Relaxed surfaces of Ba4Cu3Mn2O4S4 (Ibam)

Miller indices refer to the conventional cell with roughly a = 5.9 Å, b = 11.7 Å, c = 17.9 Å. A slab's termination, or an adsorbate's site, needn't be the most stable one. Unless it was free, the lattice is the bulk crystal's, which may come from another functional.

A (021) slab (32 Ba, 24 Cu, 16 Mn, 32 O and 32 S atoms), relaxed in r2SCAN:
136
Lattice="5.7849 0 0 0 38.127 0 0 0 26.859" pbc="T T F"
S 1.69 12.105 7.33
Mn 1.682 14.378 8.036
Mn 1.415 4.347 8.313
Ba 4.608 12.869 8.264
Cu 2.608 10.49 8.427
Ba 4.314 2.78 8.508
Ba 4.414 22.608 8.549
Ba 4.311 31.625 8.669
S 1.423 1.943 8.842
S 1.51 20.797 9.001
O 0.206 14.886 9.121
S 1.427 30.135 9.125
O 3.124 14.841 9.169
O 2.912 5.01 9.326
O 5.699 5.017 9.322
S 4.108 9.12 9.275
O 3.088 24.425 9.632
O 5.68 24.433 9.636
S 4.329 37.559 9.622
O 3.008 33.6 9.678
O 5.629 33.588 9.668
S 4.447 18.205 9.806
Ba 1.429 35.578 9.833
Ba 1.392 7.319 9.863
Ba 1.555 17.229 9.888
Ba 1.487 26.542 9.867
S 4.381 27.713 9.989
Cu 3.207 20.109 10.311
Cu 2.67 0.666 10.447
Mn 4.48 15.63 10.444
Cu 0.183 0.686 10.467
Cu 5.573 10.28 10.589
Cu 0.013 20.05 10.568
Mn 4.302 5.521 10.653
Cu 2.948 29.39 10.706
Mn 4.377 25.067 10.762
Cu 5.754 29.415 10.787
Mn 4.325 34.101 10.836
Cu 2.978 10.531 10.88
Ba 1.57 13.616 11.173
Ba 1.494 23.112 11.186
S 4.493 12.194 11.308
Ba 1.425 3.9 11.414
Ba 1.417 32.293 11.362
S 4.327 2.766 11.705
S 4.359 21.572 11.705
O 2.861 6.178 11.892
O 5.728 6.177 11.892
O 0.09 15.769 11.949
S 4.297 31.078 11.861
O 2.811 15.802 11.976
S 1.331 9.663 12.107
O 5.765 34.702 12.137
O 0.054 25.339 12.182
O 2.906 25.339 12.195
O 2.932 34.703 12.152
S 1.447 0.276 12.363
S 1.421 19.185 12.492
S 1.508 28.736 12.597
Ba 4.35 36.873 12.739
Ba 4.281 8.332 12.773
Ba 4.322 17.917 12.902
Ba 4.369 27.458 13.071
Mn 1.417 6.701 13.343
Cu 5.77 11.424 13.251
Cu 3.018 1.831 13.429
Cu 5.663 1.825 13.421
Mn 1.429 16.118 13.352
Cu 0.102 20.909 13.435
Cu 2.788 20.871 13.422
Mn 1.46 25.661 13.504
Mn 1.473 35.08 13.507
Cu 2.905 30.355 13.602
Ba 4.305 14.322 13.784
Ba 4.353 23.862 13.954
Ba 4.325 4.908 14.109
Ba 4.395 33.449 14.078
S 1.382 13.042 14.258
S 1.469 22.596 14.364
S 1.449 3.382 14.485
O 2.91 7.078 14.714
O 5.741 7.079 14.699
O 2.836 16.44 14.674
O 5.768 16.439 14.661
S 1.559 32.117 14.745
O 0.078 25.978 14.88
O 2.799 26.012 14.907
S 4.376 10.7 14.991
O 0.031 35.604 14.957
O 2.95 35.604 14.958
S 4.358 0.89 15.144
S 4.315 20.208 15.152
Ba 1.471 37.882 15.435
Ba 1.472 9.486 15.49
S 4.182 29.586 15.545
Ba 1.395 18.666 15.671
Ba 1.32 28.164 15.682
Mn 4.348 7.678 16.015
Cu 5.697 31.25 15.973
Cu 2.921 12.362 16.067
Cu 5.725 12.387 16.149
Mn 4.297 16.711 16.095
Mn 4.376 36.26 16.195
Cu 2.876 21.73 16.287
Cu 3.102 31.501 16.263
Cu 0.198 2.969 16.379
Cu 2.686 2.987 16.403
Mn 4.194 26.151 16.412
Cu 5.466 21.671 16.547
S 4.293 14.064 16.866
Ba 1.456 6.201 17.017
Ba 1.403 15.236 16.988
S 4.227 23.576 17.05
Ba 1.334 24.551 16.969
Ba 1.5 34.463 16.987
S 4.347 4.223 17.226
O 3.044 8.189 17.184
O 5.665 8.18 17.173
O 2.995 17.345 17.22
O 5.586 17.353 17.224
O 2.977 36.768 17.525
O 5.764 36.77 17.521
S 4.568 32.662 17.577
S 1.462 11.641 17.729
O 2.684 26.896 17.734
O 5.551 26.94 17.687
S 1.38 20.982 17.854
S 1.463 1.712 18.005
Ba 4.362 10.154 18.184
Ba 4.359 0.872 18.342
Ba 4.261 19.17 18.308
Cu 0.282 31.292 18.425
Mn 1.475 37.433 18.538
Ba 4.067 28.913 18.59
Mn 1.207 27.404 18.819
S 1.2 29.677 19.524
